Relaxed point defects in IrN2 (P21/c)

Each is one defect in a periodic cell, named by the atoms that it adds and removes. Nearby atoms may have rearranged, and its site needn't be the most stable one. Unless it was free, the lattice is the bulk crystal's, which may come from another functional.

One Ir vacancy (Ir35N72, net moment 1 μB), relaxed in r2SCAN:
107
Lattice="8.1553 4.8987 4.6548 1.8001 -4.8987 9.2794 14.7922 -9.7974 13.9444" pbc="T T T"
N 2.866 -1.975 3.244
Ir 4.866 2.437 3.348
N 4.52 0.46 3.722
N 4.653 -2.011 5.39
N 6.958 -0.472 5.582
Ir 4.113 0.001 5.665
Ir 6.611 -2.44 5.938
N 3.769 -2.921 6.029
N 8.631 1.965 6.045
N 6.075 0.436 6.233
N 8.731 -0.429 7.713
N 6.194 -1.967 7.89
Ir 3.34 -2.469 7.992
Ir 8.18 -2.453 7.99
Ir 8.189 2.459 8.002
Ir 5.79 -4.882 8.183
N 2.895 -4.436 8.27
N 7.791 -4.429 8.348
Ir 10.685 -0.01 8.279
N 7.839 0.479 8.357
N 5.3 -2.874 8.533
N 10.138 -2.883 8.55
N 10.143 2.02 8.559
N 7.969 -2.018 10.019
N 10.273 -5.371 10.208
N 10.281 -0.476 10.22
N 5.395 -5.33 10.257
Ir 7.476 -4.886 10.289
Ir 7.427 0.001 10.305
Ir 12.325 0.013 10.31
Ir 9.925 -2.443 10.593
N 7.097 -2.931 10.672
N 11.904 -2.923 10.708
N 14.241 0.441 10.846
N 9.385 -4.475 10.889
N 4.714 -4.449 10.917
N 9.396 0.426 10.858
N 7.212 -5.329 12.357
N 12.05 -5.32 12.369
N 9.519 -6.868 12.535
N 9.499 -1.964 12.55
N 14.334 -1.966 12.534
Ir 11.505 -7.354 12.635
Ir 6.681 -7.339 12.644
N 11.917 -0.423 12.609
Ir 11.478 -2.439 12.691
Ir 9.167 -4.901 12.913
Ir 14.005 -4.896 12.921
N 11.156 -4.421 13.014
N 8.634 -7.772 13.19
N 13.462 -7.774 13.197
N 8.619 -2.874 13.193
N 13.465 -2.866 13.2
N 11.296 -6.945 14.672
N 16.126 -6.942 14.707
N 11.315 -2.1 14.7
N 16.13 -2.016 14.672
N 13.593 -5.375 14.872
Ir 10.745 -4.911 14.965
Ir 15.584 -4.874 14.962
Ir 13.267 -7.36 15.223
Ir 13.235 -2.437 15.247
Ir 18.078 -2.444 15.24
N 10.403 -7.839 15.328
N 15.236 -2.904 15.336
N 15.267 -7.724 15.361
N 12.87 -9.379 15.519
N 12.706 -4.477 15.526
N 17.537 -4.469 15.524
N 10.499 -10.231 16.975
N 15.362 -5.329 17.01
N 20.165 -5.331 17
N 15.348 -10.245 17.15
N 12.84 -6.888 17.185
N 17.677 -6.879 17.193
Ir 14.843 -7.367 17.295
Ir 12.448 -9.811 17.524
Ir 17.275 -9.802 17.52
N 14.503 -9.358 17.64
Ir 17.321 -4.903 17.554
N 19.298 -4.428 17.641
N 14.475 -4.432 17.657
N 16.787 -7.781 17.834
N 14.596 -11.818 19.33
N 14.607 -6.929 19.337
N 19.432 -6.933 19.326
N 21.65 -5.362 19.434
N 16.909 -10.263 19.51
N 16.928 -5.377 19.504
Ir 14.042 -9.798 19.637
Ir 18.883 -4.921 19.63
Ir 16.562 -12.244 19.874
Ir 16.566 -7.358 19.878
Ir 21.421 -7.326 19.882
N 18.552 -7.838 19.979
N 16.036 -9.369 20.177
N 18.681 -10.23 21.652
N 16.146 -11.77 21.826
N 20.986 -6.867 21.835
Ir 18.139 -7.349 21.925
Ir 20.636 -9.797 22.203
N 17.793 -9.32 22.299
N 20.097 -7.774 22.483
N 20.223 -10.275 24.149
Ir 19.896 -12.259 24.52
N 21.866 -7.83 24.623
Ir 23.915 -9.793 26.836

One interstitial H atom (HIr32N64, charge +1), loosely relaxed in r2SCAN:
97
Lattice="0 9.7974 0 -9.6736 4.8987 -0.0202 -3.0368 4.8987 9.2693" pbc="T T T"
N -3.505 2.883 0.724
N -8.342 7.786 0.711
N -3.497 7.787 0.719
N -8.359 12.655 0.716
H -7.23 5.941 0.815
N -5.992 4.364 0.887
N -1.201 4.424 0.925
N -6.035 9.349 0.915
N -1.222 9.32 0.921
Ir -4.042 4.904 1.008
Ir -8.894 9.799 1.002
Ir -4.044 9.808 1.011
Ir -8.943 14.653 1.011
Ir -1.55 2.455 1.285
Ir -1.554 7.349 1.288
Ir -6.351 7.421 1.284
Ir -6.386 12.233 1.274
N -9.239 6.865 1.37
N -4.381 6.891 1.377
N -9.247 11.755 1.369
N -4.397 11.774 1.376
N -6.912 5.217 1.555
N -2.091 5.33 1.57
N -6.938 10.227 1.564
N -2.097 10.231 1.569
N -4.273 4.483 3.047
N -9.105 9.378 3.039
N -4.267 9.382 3.049
N -9.117 14.269 3.042
N -1.96 2.936 3.24
N -6.783 7.847 3.247
N -1.96 7.833 3.242
N -6.801 12.724 3.234
Ir -9.644 7.356 3.316
Ir -4.8 7.361 3.336
Ir -9.65 12.247 3.323
Ir -4.811 12.253 3.326
Ir -2.31 4.905 3.604
Ir -7.147 9.805 3.602
Ir -2.312 9.805 3.604
Ir -7.162 14.699 3.608
N -5.155 5.388 3.697
N -9.998 10.279 3.682
N -5.158 10.285 3.694
N -10.004 15.184 3.68
N -7.686 6.933 3.877
N -2.851 6.928 3.893
N -7.692 11.821 3.882
N -2.852 11.829 3.889
N -9.863 7.782 5.347
N -9.863 12.68 5.349
N -5.023 7.784 5.362
N -5.023 12.681 5.355
N -7.55 14.227 5.544
N -2.717 4.423 5.559
Ir -5.563 4.908 5.643
N -7.553 9.329 5.553
N -2.717 9.325 5.561
Ir -10.405 9.806 5.635
Ir -5.565 9.807 5.648
Ir -10.403 14.704 5.633
Ir -7.907 7.358 5.912
Ir -3.068 7.355 5.922
Ir -7.907 12.255 5.908
Ir -3.069 12.252 5.92
N -5.916 6.878 6.008
N -10.756 11.775 5.999
N -5.916 11.776 6.005
N -10.755 16.673 5.997
N -3.609 5.33 6.2
N -8.445 10.234 6.195
N -3.607 10.228 6.203
N -8.443 15.132 6.187
N -10.627 9.373 7.671
N -5.785 9.378 7.68
N -10.623 14.276 7.667
N -5.788 14.278 7.675
N -8.314 7.831 7.859
N -3.478 7.833 7.873
N -8.305 12.743 7.854
N -3.479 12.729 7.87
Ir -6.325 7.354 7.961
Ir -11.163 12.256 7.952
Ir -6.322 12.254 7.956
Ir -11.166 17.145 7.95
Ir -8.658 9.799 8.22
Ir -3.826 9.802 8.238
Ir -8.664 14.705 8.222
Ir -3.832 14.7 8.227
N -11.526 10.272 8.303
N -6.669 10.283 8.32
N -11.516 15.177 8.312
N -6.675 15.182 8.319
N -4.37 6.928 8.523
N -9.194 11.849 8.511
N -4.37 11.824 8.523
N -9.21 16.722 8.512

One interstitial H atom (HIr32N64, charge -1), loosely relaxed in r2SCAN:
97
Lattice="0 9.7974 0 -9.6736 4.8987 -0.0202 -3.0368 4.8987 9.2693" pbc="T T T"
N -3.516 2.876 0.731
N -8.353 7.775 0.723
N -3.514 7.773 0.731
N -8.352 12.672 0.724
N -6.04 4.419 0.916
N -1.204 4.421 0.931
N -6.044 9.319 0.918
N -1.202 9.317 0.921
Ir -8.89 4.897 1.004
Ir -4.056 4.898 1.019
Ir -8.895 9.797 1.015
Ir -4.059 9.797 1.016
Ir -1.558 2.449 1.277
Ir -6.397 7.347 1.272
Ir -1.558 7.344 1.284
Ir -6.396 12.245 1.271
N -9.242 6.868 1.37
N -4.409 6.868 1.381
N -9.244 11.767 1.373
N -4.411 11.769 1.378
N -2.097 10.222 1.546
N -6.932 5.322 1.555
N -2.098 5.323 1.57
N -6.935 10.222 1.556
N -4.282 4.478 3.046
N -9.12 9.375 3.037
N -4.306 9.374 3.035
N -9.105 14.263 3.019
N -1.963 2.942 3.228
N -6.811 7.83 3.229
N -1.981 7.823 3.231
N -6.809 12.727 3.228
Ir -9.651 7.345 3.316
Ir -4.824 7.349 3.331
Ir -4.829 12.249 3.329
Ir -9.655 12.253 3.322
Ir -2.322 4.903 3.603
Ir -7.17 9.795 3.589
Ir -2.344 9.786 3.559
Ir -7.154 14.694 3.59
N -5.17 5.378 3.698
N -10.007 10.278 3.688
N -5.178 10.275 3.694
N -9.979 15.15 3.666
N -7.699 6.922 3.882
N -2.869 6.923 3.896
N -7.702 11.822 3.883
N -2.872 11.853 3.876
H -1.858 10.832 4.814
N -9.848 7.782 5.352
N -5.023 7.767 5.363
N -9.855 12.676 5.36
N -5.023 12.67 5.361
N -7.553 9.317 5.55
N -2.72 4.422 5.564
N -2.728 9.285 5.571
Ir -10.399 9.801 5.643
N -7.547 14.214 5.551
Ir -5.556 4.898 5.656
Ir -5.564 9.794 5.652
Ir -10.375 14.69 5.67
Ir -7.897 7.346 5.917
Ir -3.069 7.342 5.931
Ir -7.899 12.245 5.916
Ir -3.082 12.258 5.937
N -5.911 6.862 6.02
N -10.75 11.77 6.012
N -5.913 11.761 6.019
N -10.72 16.694 6.036
N -3.605 5.322 6.216
N -8.442 10.219 6.202
N -3.609 10.206 6.221
N -8.424 15.115 6.21
N -10.613 9.375 7.679
N -5.776 9.371 7.69
N -10.611 14.273 7.697
N -5.776 14.27 7.691
N -8.303 7.827 7.867
N -3.469 7.824 7.878
N -8.304 12.724 7.868
N -3.47 12.723 7.886
Ir -6.313 7.346 7.978
Ir -11.153 12.246 7.968
Ir -6.315 12.245 7.976
Ir -11.149 17.147 7.976
Ir -8.655 9.797 8.231
Ir -3.818 9.795 8.245
Ir -8.652 14.695 8.235
Ir -3.818 14.694 8.24
N -11.506 10.276 8.316
N -6.669 10.275 8.329
N -11.505 15.175 8.328
N -6.667 15.173 8.33
N -4.359 6.918 8.529
N -9.196 11.82 8.52
N -4.361 11.817 8.534
N -9.194 16.719 8.521

One interstitial Li atom (Ir32LiN64, atomic moments summing to 1 μB), loosely relaxed in r2SCAN:
97
Lattice="0 9.7974 0 -9.6736 4.8987 -0.0202 -3.0368 4.8987 9.2693" pbc="T T T"
N -3.512 2.889 0.727
N -8.346 7.782 0.718
N -3.51 7.784 0.727
N -8.351 12.682 0.722
N -6.045 4.428 0.919
N -1.208 4.424 0.939
N -6.044 9.323 0.911
N -1.199 9.315 0.924
Ir -8.891 4.906 1.003
Ir -4.059 4.912 1.016
Ir -8.892 9.803 1.011
Ir -4.056 9.803 1.01
Ir -1.555 2.454 1.285
Ir -1.558 7.346 1.29
Ir -6.393 7.353 1.277
Ir -6.401 12.254 1.261
N -9.237 6.877 1.367
N -4.405 6.881 1.38
N -9.241 11.774 1.369
N -4.41 11.783 1.364
N -6.941 10.229 1.542
N -6.934 5.331 1.563
N -2.103 5.33 1.577
N -2.088 10.221 1.563
N -4.28 4.491 3.045
N -9.133 9.379 3.035
N -4.296 9.368 3.024
N -9.098 14.275 3.034
N -1.946 2.964 3.234
N -6.809 7.829 3.229
N -1.959 7.823 3.239
N -6.814 12.731 3.223
Ir -9.639 7.357 3.318
Ir -4.814 7.353 3.333
Ir -9.642 12.249 3.319
Ir -4.836 12.281 3.3
Ir -2.325 4.916 3.606
Ir -7.19 9.79 3.566
Ir -2.266 9.782 3.562
N -5.25 10.267 3.631
Ir -7.153 14.696 3.595
N -5.169 5.388 3.698
N -10.012 10.286 3.684
N -9.98 15.177 3.681
N -7.692 6.922 3.886
N -2.861 6.936 3.903
N -7.695 11.821 3.883
N -2.819 11.886 3.875
Li -3.888 10.687 4.642
N -9.857 7.786 5.352
N -5.033 7.772 5.374
N -9.856 12.681 5.351
N -5.014 12.674 5.359
N -7.573 9.323 5.542
N -2.712 4.448 5.572
N -2.675 9.307 5.598
Ir -10.397 9.813 5.646
N -7.547 14.219 5.554
Ir -10.381 14.703 5.649
Ir -5.561 4.906 5.656
Ir -5.601 9.772 5.716
Ir -7.905 7.353 5.918
Ir -3.068 7.356 5.936
Ir -7.903 12.252 5.915
N -5.919 6.862 6.019
N -10.749 11.778 6.006
N -5.918 11.762 6.025
Ir -3.044 12.296 5.97
N -10.737 16.681 6.015
N -3.607 5.338 6.219
N -8.445 10.226 6.203
N -8.432 15.124 6.203
N -3.577 10.208 6.29
N -10.614 9.382 7.68
N -5.782 9.37 7.713
N -10.614 14.28 7.683
N -5.776 14.274 7.687
N -8.307 7.833 7.868
N -3.473 7.827 7.891
N -8.309 12.73 7.869
N -3.464 12.734 7.902
Ir -6.321 7.349 7.974
Ir -11.155 12.255 7.96
Ir -6.319 12.252 7.97
Ir -11.144 17.156 7.976
Ir -8.658 9.804 8.234
Ir -8.654 14.698 8.229
Ir -3.821 9.795 8.269
N -11.506 10.286 8.32
N -6.676 10.284 8.339
Ir -3.82 14.702 8.252
N -11.502 15.182 8.332
N -6.67 15.177 8.325
N -4.366 6.922 8.535
N -9.202 11.825 8.52
N -4.366 11.824 8.537
N -9.196 16.721 8.515

One interstitial Li atom (Ir64LiN128, charge +1), relaxed in r2SCAN:
193
Lattice="6.3552 9.7974 -4.6246 -6.3552 9.7974 4.6246 12.9921 0 4.6649" pbc="T T T"
N 5.154 9.323 -3.693
Ir 7.149 9.801 -3.597
Ir 4.804 7.352 -3.327
Ir 4.803 12.249 -3.332
N 4.267 10.225 -3.047
N 9.106 10.224 -3.035
N 6.923 9.373 -1.567
N 11.76 9.372 -1.556
N 4.393 7.828 -1.381
N 9.232 7.826 -1.369
N 4.389 12.726 -1.38
N 9.219 12.716 -1.372
Ir 6.39 7.349 -1.285
Ir 6.382 12.246 -1.284
Ir 4.041 4.899 -1.014
Ir 4.041 9.799 -1.016
Ir 8.879 9.796 -1.003
Ir 13.717 9.796 -0.995
Ir 4.043 14.697 -1.014
N 6.039 5.377 -0.921
N 6.037 10.275 -0.92
N 10.875 10.271 -0.906
N 15.713 10.273 -0.899
N 6.031 15.176 -0.92
N 3.506 6.924 -0.737
N 8.347 6.922 -0.721
N 3.506 11.823 -0.73
N 8.337 11.816 -0.719
N 13.179 11.821 -0.709
N 3.516 16.721 -0.726
N 1.326 2.876 0.74
N 6.165 2.875 0.749
N 1.321 7.776 0.735
N 6.166 7.78 0.745
N 1.327 12.673 0.741
N 6.158 12.673 0.747
N 1.331 17.574 0.749
N 11.006 7.774 0.757
N 15.84 7.776 0.769
N 10.986 12.659 0.77
N -1.204 4.423 0.926
N 3.63 4.421 0.933
N 8.48 4.414 0.936
N -1.202 9.322 0.929
N 3.629 9.324 0.931
N 8.47 9.321 0.947
N -1.202 14.219 0.94
N 3.633 14.22 0.938
N 8.438 14.214 0.943
Ir 0.788 4.9 1.021
Ir 5.63 4.9 1.028
Ir 10.472 4.898 1.04
N 13.308 9.321 0.958
Ir 0.79 9.8 1.024
Ir 5.627 9.802 1.03
Ir 10.464 9.794 1.046
N 13.341 14.196 0.989
Ir 0.798 14.698 1.031
Ir 5.623 14.699 1.034
Ir 15.304 9.8 1.054
Ir 10.417 14.664 1.085
Ir 3.283 2.449 1.304
Ir 8.125 2.444 1.308
Ir -1.549 7.351 1.292
Ir 3.274 7.353 1.286
Ir 8.13 7.353 1.306
Ir 12.961 7.351 1.322
Ir -1.553 12.248 1.298
Ir 3.283 12.249 1.302
Ir 8.111 12.243 1.315
Ir 12.957 12.241 1.328
Ir 3.288 17.149 1.306
Ir 8.123 17.149 1.312
N 0.442 1.973 1.389
N 5.279 1.973 1.399
N 0.44 6.872 1.387
N 5.273 6.881 1.381
N 10.125 6.871 1.405
N 14.955 6.874 1.419
N 0.443 11.77 1.391
N 5.276 11.771 1.397
N 10.107 11.756 1.416
N 14.955 11.77 1.421
N 0.446 16.669 1.394
N 5.281 16.67 1.399
N -2.087 5.326 1.577
N 2.739 5.324 1.574
N 7.6 5.319 1.585
N 12.427 5.327 1.607
N -2.086 10.224 1.579
N 2.747 10.226 1.584
N 7.584 10.224 1.598
N 12.421 10.222 1.607
N -2.088 15.124 1.583
N 2.751 15.124 1.589
N 7.575 15.124 1.597
N 12.44 15.099 1.68
N 5.387 4.456 3.045
N 0.556 4.474 3.056
N 10.258 4.468 3.073
N 15.079 4.474 3.087
N 0.566 9.374 3.056
N 5.403 9.384 3.062
N 10.243 9.372 3.078
N 15.077 9.374 3.086
N 0.569 14.271 3.06
N 5.405 14.271 3.066
N 10.236 14.263 3.094
N 15.08 14.272 3.092
N -1.96 7.828 3.246
N 2.858 7.83 3.241
N 7.735 7.856 3.25
N -1.963 12.725 3.248
N 7.717 2.91 3.257
N 12.55 2.929 3.277
Ir 0.03 7.35 3.34
Ir 4.845 7.381 3.319
N 12.55 7.827 3.273
Ir 0.032 12.246 3.342
Ir 4.868 12.249 3.35
N 2.874 12.724 3.253
N 7.707 12.725 3.267
N 12.547 12.718 3.286
N 7.712 17.624 3.265
N 12.558 17.63 3.3
Ir 4.863 2.444 3.353
Ir 9.711 2.443 3.359
Ir 14.542 7.349 3.368
Ir 9.718 7.352 3.358
Ir 9.702 12.242 3.367
Ir 14.542 12.245 3.373
Ir 4.872 17.146 3.351
Ir 9.709 17.147 3.361
Ir 2.506 4.89 3.609
Ir 7.415 4.877 3.586
Ir 12.204 4.898 3.639
N 4.437 5.36 3.645
Ir -2.31 9.799 3.613
Ir 2.522 9.8 3.618
Ir 7.366 9.81 3.628
Ir 12.198 9.797 3.641
Ir 2.527 14.695 3.618
Ir 7.36 14.697 3.632
N 9.382 5.372 3.72
N 14.194 5.378 3.735
N -0.317 10.276 3.707
N 4.516 10.281 3.715
N 9.36 10.275 3.729
N 14.193 10.275 3.736
Ir 12.2 14.688 3.664
N 4.522 15.174 3.714
N 9.352 15.177 3.734
N 14.201 15.175 3.751
N 11.664 2.026 3.926
N 1.986 6.923 3.903
N 11.668 6.923 3.925
N 6.867 6.983 3.892
N -2.847 11.822 3.898
N 1.99 11.821 3.904
N 6.823 11.827 3.919
N 11.662 11.817 3.932
N 6.829 16.721 3.915
N 11.665 16.722 3.932
Li 5.797 5.798 4.657
N 9.483 2.875 5.393
N -0.189 7.775 5.373
N 4.655 7.773 5.38
N 9.487 7.781 5.394
N 4.649 12.673 5.381
N 9.484 12.675 5.397
N -2.719 9.322 5.565
N 2.117 9.321 5.571
N 6.958 9.345 5.59
N 6.955 14.222 5.584
Ir 8.95 4.898 5.679
Ir -0.724 9.799 5.66
Ir 4.112 9.8 5.668
Ir 8.951 9.806 5.682
Ir 8.95 14.7 5.68
N 3.756 6.865 6.042
Ir 6.629 7.395 5.989
N 3.766 11.769 6.031
N 8.6 11.775 6.048
Ir 6.604 12.253 5.95
N 8.613 6.883 6.057
N 1.233 10.221 6.222
N 6.067 10.236 6.238
N 3.89 9.372 7.701
N 8.727 9.376 7.718
Ir 8.202 7.352 8.015
Ir 8.189 12.248 7.998
Ir 5.844 9.803 8.272
N 7.841 10.278 8.366

One interstitial Li atom (Ir64LiN128, charge -1), relaxed in r2SCAN:
193
Lattice="6.3552 9.7974 -4.6246 -6.3552 9.7974 4.6246 12.9921 0 4.6649" pbc="T T T"
N 5.158 9.319 -3.693
Ir 7.154 9.796 -3.59
Ir 4.806 7.347 -3.332
Ir 4.805 12.247 -3.336
N 4.27 10.223 -3.053
N 9.112 10.222 -3.036
N 6.926 9.37 -1.567
N 11.764 9.37 -1.553
N 4.39 7.826 -1.388
N 9.232 7.823 -1.369
N 4.395 12.724 -1.383
N 9.231 12.721 -1.373
Ir 6.39 7.347 -1.283
Ir 6.391 12.247 -1.286
Ir 4.045 4.897 -1.02
Ir 4.038 9.798 -1.03
Ir 8.885 9.795 -1.009
Ir 13.718 9.799 -0.989
Ir 4.05 14.695 -1.012
N 6.041 5.374 -0.92
N 6.039 10.276 -0.929
N 10.878 10.273 -0.907
N 15.711 10.283 -0.882
N 6.044 15.174 -0.917
N 3.504 6.921 -0.743
N 8.346 6.919 -0.722
N 3.51 11.821 -0.733
N 8.347 11.819 -0.723
N 13.183 11.822 -0.706
N 3.525 16.718 -0.719
N 1.332 2.873 0.741
N 1.318 7.773 0.731
N 6.16 7.772 0.742
N 1.331 12.671 0.739
N 6.166 12.676 0.744
N 6.17 2.873 0.75
N 11 7.771 0.762
N 15.839 7.775 0.776
N 11.006 12.667 0.759
N 1.336 17.57 0.753
N -1.201 4.421 0.928
N 3.634 4.419 0.933
N 8.472 4.422 0.948
N -1.193 9.318 0.931
N 3.623 9.318 0.919
N 8.473 9.315 0.935
N -1.198 14.218 0.929
N 3.64 14.218 0.939
N 8.474 14.219 0.948
Ir 0.793 4.897 1.023
Ir 5.63 4.894 1.029
Ir 10.469 4.898 1.047
N 13.307 9.319 0.962
Ir 0.796 9.796 1.019
Ir 5.621 9.802 1.007
Ir 10.465 9.795 1.046
Ir 0.798 14.693 1.029
Ir 5.635 14.696 1.037
Ir 15.302 9.798 1.059
Ir 10.468 14.685 1.052
Ir 3.29 2.448 1.302
Ir 8.121 2.453 1.317
Ir -1.55 7.347 1.295
Ir 3.266 7.345 1.275
Ir 8.118 7.344 1.305
Ir 12.956 7.347 1.323
Ir -1.544 12.247 1.294
Ir 3.284 12.248 1.298
Ir 8.125 12.249 1.304
Ir 12.959 12.244 1.324
Ir 3.295 17.144 1.309
Ir 8.118 17.143 1.319
N 0.448 1.97 1.39
N 5.285 1.969 1.402
N 0.44 6.869 1.388
N 5.267 6.864 1.377
N 10.114 6.868 1.411
N 14.954 6.87 1.421
N 0.449 11.767 1.391
N 5.28 11.774 1.39
N 10.119 11.767 1.41
N 14.955 11.769 1.423
N 0.449 16.665 1.395
N 5.287 16.667 1.404
N -2.083 5.323 1.579
N 2.747 5.321 1.58
N 7.585 5.323 1.597
N 12.425 5.324 1.606
N -2.063 10.224 1.587
N 2.746 10.22 1.578
N 7.586 10.228 1.569
N 12.421 10.222 1.608
N -2.083 15.121 1.576
N 2.755 15.12 1.589
N 7.59 15.122 1.598
N 12.429 15.111 1.613
N 5.379 9.393 2.988
N 0.571 4.473 3.057
N 5.408 4.463 3.062
N 10.242 4.475 3.08
N 15.08 4.472 3.087
N 0.57 9.37 3.055
N 10.249 9.372 3.076
N 15.075 9.37 3.086
N 0.573 14.269 3.059
N 5.41 14.271 3.069
N 10.247 14.271 3.081
N 15.086 14.269 3.093
N -1.951 7.825 3.25
N 2.859 7.816 3.24
N -1.954 12.724 3.246
N 7.712 2.93 3.269
N 12.555 2.926 3.274
Ir 0.039 7.346 3.344
Ir 4.845 7.306 3.312
N 7.713 7.835 3.251
N 12.543 7.825 3.275
Ir 0.04 12.245 3.345
Ir 4.872 12.248 3.348
N 2.876 12.721 3.255
N 7.721 12.738 3.258
N 12.551 12.722 3.276
N 7.713 17.624 3.27
N 12.565 17.615 3.293
Ir 4.874 2.445 3.352
Ir 9.708 2.456 3.372
Ir 9.705 7.348 3.364
Ir 14.537 7.346 3.369
Ir 9.715 12.249 3.362
Ir 14.546 12.246 3.373
Ir 4.875 17.144 3.357
Ir 9.708 17.144 3.379
Ir 2.524 4.893 3.617
Ir 7.362 4.899 3.631
Ir 12.199 4.898 3.638
Ir -2.298 9.797 3.621
Ir 2.514 9.795 3.615
Ir 7.401 9.831 3.57
Ir 12.199 9.796 3.638
Ir 2.529 14.694 3.621
Ir 7.367 14.7 3.629
Ir 12.205 14.694 3.643
N 4.521 5.355 3.714
N 9.357 5.378 3.731
N 14.193 5.374 3.736
N -0.308 10.273 3.71
N 4.489 10.292 3.688
N 9.378 10.276 3.739
N 14.192 10.274 3.737
N 4.524 15.172 3.718
N 9.362 15.174 3.73
N 14.204 15.171 3.745
N 11.669 2.024 3.926
N 1.989 6.917 3.908
N 6.819 6.927 3.918
N 11.66 6.922 3.927
N -2.839 11.821 3.899
N 1.992 11.819 3.909
N 6.84 11.832 3.902
N 11.667 11.82 3.928
N 6.828 16.721 3.919
N 11.672 16.716 3.93
Li 5.684 8.91 4.64
N 9.485 2.875 5.397
N 4.615 7.717 5.412
N -0.185 7.773 5.376
N 9.494 7.775 5.398
N 4.654 12.671 5.384
N 9.494 12.676 5.397
N 6.959 4.416 5.585
N -2.713 9.319 5.567
N 2.103 9.325 5.577
N 7.044 9.337 5.648
N 6.956 14.22 5.58
Ir 8.955 4.898 5.685
Ir -0.719 9.796 5.667
Ir 4.069 9.819 5.724
Ir 8.99 9.806 5.705
Ir 8.952 14.697 5.681
Ir 6.615 12.247 5.947
Ir 6.636 7.319 5.981
N 3.763 11.784 6.047
N 3.747 6.844 6.054
N 8.62 6.869 6.061
N 8.618 11.772 6.054
N 1.223 10.227 6.23
N 6.099 10.235 6.261
N 3.884 9.379 7.721
N 8.745 9.372 7.737
Ir 8.211 7.345 8.025
Ir 8.196 12.247 8.003
Ir 5.856 9.797 8.274
N 7.854 10.274 8.374

One interstitial Na atom (Ir32N64Na, charge +1), loosely relaxed in r2SCAN:
97
Lattice="0 9.7974 0 -9.6736 4.8987 -0.0202 -3.0368 4.8987 9.2693" pbc="T T T"
N -3.503 2.896 0.722
N -8.341 7.781 0.722
N -3.507 7.782 0.728
N -8.355 12.682 0.727
N -6.043 4.432 0.916
N -6.044 9.321 0.902
N -1.185 9.312 0.912
N -1.212 4.43 0.96
Ir -8.882 4.906 1.003
Ir -4.052 4.919 1.014
Ir -8.888 9.801 1.019
Ir -4.041 9.804 0.993
Ir -6.409 12.259 1.245
Ir -1.54 2.465 1.284
Ir -1.552 7.349 1.294
Ir -6.391 7.352 1.281
N -4.409 11.794 1.34
N -9.23 6.875 1.367
N -4.405 6.884 1.382
N -9.24 11.77 1.373
N -6.947 10.229 1.522
N -2.069 10.226 1.542
N -6.929 5.332 1.565
N -2.105 5.34 1.589
N -4.272 4.505 3.048
N -9.137 9.382 3.035
N -4.359 9.353 2.986
N -9.081 14.273 3.031
N -1.92 3.009 3.217
N -6.818 7.818 3.233
N -1.955 7.826 3.235
Ir -4.857 12.321 3.246
N -6.827 12.733 3.212
Ir -9.632 7.368 3.315
Ir -4.828 7.359 3.336
Ir -9.642 12.256 3.321
Ir -2.21 9.787 3.509
N -5.347 10.256 3.451
Ir -2.308 4.94 3.607
Ir -7.195 9.784 3.577
Ir -7.147 14.696 3.601
N -5.164 5.391 3.701
N -10.006 10.297 3.687
N -9.959 15.179 3.675
N -2.775 11.948 3.838
N -7.695 6.912 3.891
N -2.867 6.955 3.909
N -7.696 11.821 3.884
Na -3.953 10.682 4.656
N -9.862 7.793 5.352
N -5.054 7.758 5.391
N -9.859 12.685 5.352
N -5.011 12.668 5.35
N -7.615 9.311 5.537
N -2.718 4.468 5.571
Ir -10.408 9.823 5.642
N -7.552 14.211 5.556
Ir -10.384 14.705 5.634
Ir -5.57 4.897 5.651
N -2.639 9.299 5.682
Ir -5.685 9.727 5.765
Ir -7.917 7.339 5.92
Ir -3.069 7.36 5.95
Ir -7.907 12.25 5.918
N -5.931 6.839 6.026
N -10.752 11.785 6.01
N -5.929 11.751 6.031
Ir -3.016 12.332 6.005
N -10.734 16.69 6.018
N -3.615 5.348 6.214
N -8.47 10.226 6.204
N -8.433 15.116 6.21
N -3.493 10.185 6.408
N -10.619 9.383 7.679
N -5.784 9.359 7.737
N -10.607 14.278 7.69
N -5.775 14.268 7.68
N -8.31 7.831 7.869
N -3.47 7.819 7.909
N -8.309 12.728 7.873
N -3.461 12.734 7.918
Ir -6.326 7.344 7.974
Ir -11.153 12.254 7.966
Ir -6.318 12.25 7.967
Ir -11.138 17.157 7.988
Ir -8.663 9.804 8.236
Ir -8.655 14.694 8.231
Ir -3.825 14.701 8.248
Ir -3.809 9.782 8.304
N -11.509 10.285 8.321
N -6.68 10.284 8.346
N -11.488 15.178 8.35
N -6.667 15.172 8.315
N -4.37 6.915 8.538
N -9.2 11.823 8.523
N -4.367 11.819 8.543
N -9.194 16.717 8.508
